Relaxed structures: In0.5Ga0.5P/In0.125Al0.3125Ga0.5625As0.5625P0.4375 on GaAs(001)

Each layer is strained to the substrate's lattice, and an alloy is one quasirandom cell.

Bulk In0.125Al0.3125Ga0.5625As0.5625P0.4375, strained in its (001) plane (5 Al, 9 As, 9 Ga, 2 In and 7 P atoms), relaxed in r2SCAN+rVV10:
32
Lattice="7.9917 0 0 0 7.9917 0 0 0 11.1682" pbc="T T T"
Ga 0.028 4.02 0.735
Al 4.003 0.007 0.802
Al 3.951 3.981 0.757
Ga 7.977 7.956 0.773
P 1.985 4.017 2.111
As 5.992 4.004 2.129
P 1.974 7.974 2.087
P 6.012 7.982 2.103
Ga 6.02 1.933 3.431
Ga 1.968 1.984 3.386
Al 1.98 6.016 3.468
Ga 6.011 6.062 3.512
As 3.991 1.902 4.759
As 0 1.989 4.844
P 3.984 6.107 4.773
P 0.011 6.012 4.857
In 4.022 4.04 6.211
Ga 7.975 4.034 6.202
Ga 0.033 7.964 6.242
Ga 3.969 7.962 6.24
P 1.998 0.066 7.572
As 1.902 3.92 7.667
As 6.003 7.967 7.665
As 6.098 4.022 7.756
Al 1.984 1.923 9.039
Ga 6.013 1.978 9.098
In 1.947 6.059 9.109
Al 6.055 6.014 9.166
As 0.019 1.964 10.515
As 3.977 1.978 10.491
As 4.077 6.004 10.583
P 7.917 6.012 10.608

A superlattice of the two layers (8 Al, 12 As, 26 Ga, 14 In and 36 P atoms), relaxed in r2SCAN:
96
Lattice="7.9917 0 0 0 7.9917 0 0 0 33.7495" pbc="T T T"
Ga 4.004 4.058 0.585
Ga 7.971 4.064 0.585
Ga 4 7.919 0.614
In 7.982 7.922 0.664
P 1.995 4.021 1.869
P 5.983 4.095 1.942
P 2.12 7.975 2.018
P 5.867 7.881 2.073
In 5.953 2.032 3.449
Ga 5.945 5.947 3.443
In 2.044 2.049 3.458
In 2.034 5.949 3.499
P 7.865 5.986 4.822
P 0 1.992 4.928
P 4.115 5.881 4.952
P 4.003 2.113 5.058
Ga 4.042 4.032 6.429
In 7.954 4.025 6.414
In 4.034 7.961 6.421
In 7.945 7.951 6.416
P 2.107 4.101 7.788
P 5.891 3.997 7.906
P 1.994 7.882 7.905
P 5.99 0.008 8.023
In 2.035 2.032 9.269
Ga 5.956 2.039 9.287
Ga 2.04 5.953 9.254
Ga 5.963 5.962 9.266
P 0.003 5.882 10.523
P 7.884 2.118 10.636
P 4.005 5.988 10.641
P 4.106 1.999 10.754
Ga 4.031 4.03 12.022
Ga 7.953 4.04 12.005
Ga 4.044 7.953 12.022
In 7.953 7.96 11.979
P 2.094 0.008 13.332
P 1.994 4 13.267
P 5.992 4.111 13.401
P 5.909 7.884 13.482
In 2.016 2.018 14.844
In 2.017 5.985 14.829
In 5.974 2.025 14.866
Ga 5.975 5.975 14.884
P 4.074 5.984 16.323
P 7.914 5.994 16.271
P 0.007 2.006 16.378
P 3.986 2.011 16.432
Ga 0.019 4.031 17.647
Ga 7.98 7.965 17.632
Al 3.962 4.028 17.674
Al 4.003 7.966 17.669
P 1.985 4.042 19.014
As 5.994 4.028 19.049
P 1.975 7.956 18.964
P 6.013 7.965 18.98
Ga 6.016 1.928 20.313
Ga 1.974 1.983 20.267
Al 1.976 6.023 20.38
Ga 6.017 6.073 20.43
As 3.993 1.902 21.658
As 0.001 1.988 21.732
P 3.983 6.112 21.687
P 0.014 6.02 21.777
In 4.023 4.038 23.128
Ga 7.975 4.032 23.112
Ga 0.035 7.973 23.153
Ga 3.966 7.967 23.154
P 1.995 0.069 24.488
As 1.898 3.919 24.59
As 6.006 7.969 24.582
As 6.102 4.023 24.682
Al 1.978 1.917 25.964
Ga 6.018 1.971 26.025
In 1.944 6.064 26.037
Al 6.063 6.022 26.097
As 3.975 1.963 27.406
As 0.021 1.949 27.457
As 4.078 6.016 27.51
P 7.92 6.024 27.559
Ga 0.032 4.012 28.834
Al 3.947 3.972 28.82
Al 4.003 0.012 28.917
Ga 7.975 7.96 28.928
P 2.006 4.001 30.193
As 5.972 3.984 30.193
P 1.997 7.977 30.241
P 5.987 7.985 30.259
Ga 2.002 2.007 31.536
Ga 5.987 1.966 31.572
Al 2.009 5.975 31.573
Ga 5.973 6.007 31.606
As 7.988 2.067 32.938
P 0.002 5.916 32.873
P 3.985 5.996 32.945
As 3.999 1.986 32.989
